Relaxed surfaces of MgGa2S4 (R-3m)

Miller indices refer to the conventional cell with roughly a = 3.6 Å, c = 36.5 Å. A slab's termination, or an adsorbate's site, needn't be the most stable one. Unless it was free, the lattice is the bulk crystal's, which may come from another functional.

A (0001) slab (2 Ga, 1 Mg and 4 S atoms), relaxed in r2SCAN+rVV10:
7
Lattice="3.695 0 0 -1.8475 3.2 0 0 0 23.3683" pbc="T T F"
S 0 0 7.155
Ga 1.848 1.067 8.148
S 1.848 1.067 10.327
Mg 0 0 11.684
S 0 2.133 13.042
Ga 0 2.133 15.22
S 0 0 16.213
